Relaxed structures from a DFT study of interstitial F in amorphous In-Ga-Zn oxide (In:Ga:Zn = 4:1:1)

They can include metastable forms and reference structures, such as a clean host or a free molecule. Learned potentials proposed many of the starting structures, and made any amorphous part.

A periodic cell (FGa12In48O102Zn12, charge -1), relaxed in r2SCAN:
175
Lattice="13.239 0 0 0 13.239 0 0 0 13.239" pbc="T T T"
Ga 11.793 6.56 0.206
O 6.962 5.666 0.252
O 10.616 10.979 0.299
O 11.1 4.905 0.552
O 1.679 1.962 0.686
O 5.764 8.215 0.714
In 0.617 3.889 0.827
O 3.361 10.028 0.761
O 6.804 11.565 0.826
O 3.93 13.214 0.784
O 11.708 8.261 0.937
F 8.464 8.513 0.917
O 0.304 6.001 1.009
Zn 8.629 1.995 1.071
In 5.29 4.503 1.124
In 3.675 7.935 1.092
O 8.916 0.039 1.164
In 4.748 11.386 1.265
In 13.017 0.892 1.384
In 0.071 9.449 1.501
O 6.893 2.756 1.769
O 3.654 5.832 1.813
In 7.227 7.079 1.937
O 4.327 2.812 2.113
O 8.894 5.484 2.094
In 2.871 1.044 2.231
O 12.533 2.794 2.21
Ga 7.727 12.308 2.247
O 1.536 8.253 2.308
In 10.696 11.582 2.259
O 1.209 12.989 2.392
In 10.8 4.354 2.536
O 11.556 0.123 2.682
O 9.433 2.697 2.807
O 6.129 5.473 2.941
Ga 5.81 1.78 2.963
O 12.414 10.628 2.959
O 1.224 4.468 3.062
In 0.639 6.483 3.126
O 8.895 11.158 3.09
Zn 3.03 3.8 3.162
O 4.094 8.254 3.152
In 7.777 4.14 3.328
O 11.75 6.047 3.255
O 4.923 11.03 3.266
O 6.876 0.093 3.531
O 7.266 8.453 3.535
O 4.441 0.606 3.65
In 4.328 6.258 3.904
In 10.785 1.559 4.031
O 2.229 2.106 4.075
In 0.241 12.415 4.117
In 0.183 3.051 4.25
In 2.361 8.882 4.239
In 5.482 9.232 4.379
O 6.65 2.564 4.521
Ga 5.538 12.229 4.503
O 11.257 3.614 4.625
Ga 11.269 7.18 4.565
O 13.024 7.86 4.576
In 8.477 9.753 4.591
O 10.408 8.837 4.715
O 3.95 4.367 4.757
O 2.294 6.789 4.799
O 1.209 10.486 4.813
O 12.737 1.151 4.855
Ga 3.285 0.824 5.148
O 8.288 5.193 5.075
In 12.423 9.773 5.081
O 9.621 0.368 5.241
O 6.655 10.83 5.269
O 5.341 7.281 5.459
O 12.059 11.736 5.575
O 1.792 13.026 5.55
In 7.843 1.244 5.702
Zn 5.377 3.446 5.67
O 3.746 9.652 5.682
O 4.357 12.595 5.925
Zn 2.756 3.517 6.171
Zn 2.586 11.202 6.248
In 9.907 4.646 6.263
O 10.747 6.632 6.265
O 4.075 2.03 6.387
O 0.837 3.113 6.361
In 6.996 6.279 6.378
O 9.114 10.595 6.476
Ga 2.107 6.457 6.631
O 7.9 8.151 6.684
In 10.403 12.25 6.694
In 0.512 0.94 6.765
O 8.777 2.776 6.861
O 0.368 5.893 6.95
O 6.925 13.181 7.021
O 6.077 4.406 7.124
Zn 4.506 8.373 7.07
In 9.892 8.625 7.067
O 12.073 9.007 7.134
Zn 7.193 11.092 7.193
O 2.971 4.998 7.33
Zn 12.306 7.113 7.503
O 11.394 3.875 7.562
Ga 13.193 4.222 7.593
In 4.957 0.545 7.66
O 11.956 0.711 7.716
O 2.69 7.833 7.685
O 1.504 11.276 7.895
In 10.4 2.156 8.141
O 8.706 5.403 8.06
O 5.691 6.927 8.106
O 5.717 9.741 8.078
O 9.565 0.183 8.325
O 1.949 1.017 8.261
O 11.02 11.075 8.51
In 7.516 3.68 8.571
In 4.581 5.19 8.587
In 13.05 10.309 8.553
In 7.065 8.282 8.834
O 6.24 1.747 8.938
O 9.158 8.449 9.147
O 4.198 12.547 9.099
O 7.658 11.332 9.164
O 0.53 3.923 9.294
O 11.557 6.884 9.279
In 7.764 0.282 9.36
Zn 1.907 2.538 9.432
In 2.022 12.545 9.523
In 11.39 12.96 9.518
O 8.905 2.461 9.68
In 5.014 10.765 9.732
In 9.711 6.11 9.84
In 2.515 7.944 9.775
O 0.521 8.68 9.758
O 3.493 3.478 9.935
O 6.035 4.389 9.934
In 9.473 10.411 9.939
O 13.14 11.904 10.132
O 3.521 6.208 10.185
O 3.248 9.778 10.234
Zn 5.219 2.611 10.446
O 11.388 1.64 10.495
O 10.823 4.433 10.618
Ga 12.27 7.969 10.583
O 1.357 1.355 10.933
O 6.455 7.965 10.879
In 12.842 4.627 11
Ga 9.994 2.869 11.143
O 8.281 5.394 11.097
O 11.307 9.453 11.121
O 10.301 12.08 11.082
Ga 3.219 4.735 11.283
O 7.579 0.096 11.444
In 6.294 5.914 11.466
O 2.526 12.166 11.512
Ga 12.903 1.514 11.609
O 4.718 1.291 11.691
O 12.865 6.659 11.766
O 5.473 11.018 11.752
O 8.509 10.089 11.917
Zn 5.752 12.968 11.917
In 12.202 11.36 12.023
O 1.611 4.757 12.148
In 2.463 10.192 12.158
O 10.196 6.963 12.321
In 2.831 0.795 12.373
O 4.697 4.729 12.361
O 2.606 7.974 12.4
O 12.703 3.11 12.459
In 6.614 9.37 12.483
In 8.807 12.136 12.613
O 12.547 0.122 12.775
O 9.191 2.999 12.766
Zn 1.394 6.641 12.774
In 10.109 8.964 12.909
O 0.489 10.301 12.933
In 9.068 5.179 13.081

A periodic cell (FGa12In48O102Zn12, charge -1), relaxed in HSE06:
175
Lattice="13.239 0 0 0 13.239 0 0 0 13.239" pbc="T T T"
Ga 11.798 6.556 0.206
O 6.985 5.659 0.252
O 10.641 10.987 0.295
O 11.099 4.909 0.572
O 1.652 1.976 0.699
O 5.822 8.234 0.696
O 3.413 10.028 0.737
In 0.598 3.879 0.834
O 6.638 11.882 0.787
O 3.798 13.202 0.808
O 11.737 8.266 0.912
O 0.299 5.981 1.016
F 8.566 8.502 1.012
O 8.946 0.051 1.148
Zn 8.638 2.018 1.064
In 5.291 4.534 1.128
In 3.732 7.947 1.09
In 4.672 11.439 1.343
In 13.014 0.889 1.405
In 0.062 9.462 1.51
O 6.89 2.751 1.78
O 3.684 5.863 1.818
In 7.257 7.089 1.935
O 4.321 2.857 2.111
O 8.893 5.48 2.104
In 2.835 1.099 2.236
O 12.531 2.794 2.22
In 10.678 11.602 2.25
Ga 7.694 12.4 2.213
O 1.499 8.271 2.346
O 1.193 13.021 2.44
In 10.795 4.364 2.546
O 11.533 0.134 2.677
O 9.433 2.713 2.812
O 6.142 5.498 2.93
O 12.382 10.635 2.95
Ga 5.784 1.816 2.975
O 8.839 11.176 2.999
O 1.207 4.488 3.087
In 0.612 6.496 3.128
Zn 3.02 3.83 3.176
O 4.086 8.272 3.151
In 7.77 4.151 3.323
O 11.731 6.061 3.255
O 4.974 11.04 3.291
O 7.264 8.458 3.54
O 6.886 0.117 3.576
O 4.428 0.628 3.616
In 4.333 6.274 3.896
In 10.791 1.572 4.02
O 2.231 2.13 4.096
In 0.237 12.415 4.141
In 0.174 3.062 4.248
In 2.353 8.874 4.25
In 5.483 9.227 4.38
O 6.641 2.591 4.519
In 8.481 9.794 4.529
Ga 5.586 12.226 4.541
O 11.256 3.617 4.618
Ga 11.244 7.19 4.562
O 12.996 7.855 4.597
O 10.385 8.843 4.694
O 12.737 1.163 4.847
O 3.959 4.392 4.758
O 2.289 6.793 4.803
O 1.193 10.477 4.807
Ga 3.286 0.816 5.133
O 8.267 5.181 5.087
In 12.406 9.772 5.067
O 9.64 0.393 5.244
O 6.665 10.799 5.278
O 5.343 7.283 5.447
O 12.041 11.729 5.558
O 1.782 13.04 5.569
In 7.849 1.253 5.652
Zn 5.366 3.448 5.682
O 3.743 9.65 5.671
O 4.349 12.596 5.893
Zn 2.754 3.509 6.164
Zn 2.564 11.196 6.246
In 9.889 4.65 6.265
O 10.721 6.634 6.254
O 4.071 2.013 6.389
O 0.823 3.132 6.357
In 6.974 6.27 6.371
O 9.122 10.597 6.429
Ga 2.111 6.437 6.628
O 7.888 8.109 6.724
In 10.4 12.253 6.687
In 0.494 0.976 6.752
O 8.764 2.769 6.843
O 6.9 13.179 6.906
O 0.374 5.902 7.001
O 6.077 4.401 7.138
Zn 4.514 8.382 7.067
In 9.862 8.639 7.051
O 12.034 9.015 7.121
Zn 7.22 11.097 7.195
O 2.989 4.986 7.329
O 11.384 3.866 7.544
Zn 12.279 7.119 7.487
In 4.992 0.52 7.625
Ga 13.181 4.224 7.602
O 11.944 0.723 7.703
O 2.695 7.825 7.658
O 1.493 11.223 7.907
In 10.381 2.149 8.099
O 8.714 5.358 8.072
O 5.678 6.917 8.099
O 5.724 9.746 8.122
O 9.565 0.191 8.316
O 1.858 1.016 8.29
In 13.024 10.295 8.546
O 11.023 11.095 8.497
In 7.51 3.652 8.562
In 4.585 5.186 8.599
In 7.061 8.266 8.823
O 6.265 1.691 8.936
O 4.142 12.527 9.003
O 9.14 8.509 9.124
O 7.714 11.378 9.139
O 0.52 3.914 9.298
O 11.515 6.902 9.271
In 7.801 0.281 9.407
Zn 1.893 2.529 9.47
In 1.988 12.534 9.492
In 11.401 12.969 9.501
O 8.93 2.467 9.664
In 2.487 7.927 9.716
O 0.498 8.655 9.731
In 4.942 10.791 9.724
In 9.732 6.035 9.818
O 6.034 4.351 9.931
In 9.479 10.42 9.936
O 3.503 3.434 9.981
O 13.13 11.899 10.122
O 3.451 6.183 10.154
O 3.266 9.698 10.272
O 11.398 1.606 10.532
Zn 5.219 2.535 10.456
O 10.862 4.41 10.61
Ga 12.254 7.951 10.583
O 6.49 7.885 10.855
O 1.367 1.344 10.981
In 12.87 4.611 11.014
Ga 10.017 2.859 11.136
O 8.319 5.367 11.104
O 11.318 9.443 11.134
O 10.345 12.055 11.063
Ga 3.228 4.727 11.289
O 7.674 0.106 11.472
In 6.34 5.854 11.465
O 2.54 12.12 11.455
Ga 12.91 1.498 11.644
O 4.779 1.199 11.727
O 5.538 10.991 11.684
O 12.866 6.641 11.757
O 8.51 10.095 11.959
In 12.232 11.351 12.016
Zn 5.901 12.929 12.13
O 1.621 4.746 12.154
In 2.466 10.164 12.165
In 2.862 0.74 12.342
O 10.201 6.961 12.349
O 4.706 4.761 12.365
In 6.59 9.325 12.383
O 12.705 3.108 12.463
O 2.613 7.965 12.483
In 8.908 12.148 12.603
O 12.559 0.106 12.803
O 9.209 3.008 12.754
Zn 1.399 6.622 12.785
In 10.121 8.962 12.914
O 0.509 10.316 12.954
In 9.087 5.177 13.09
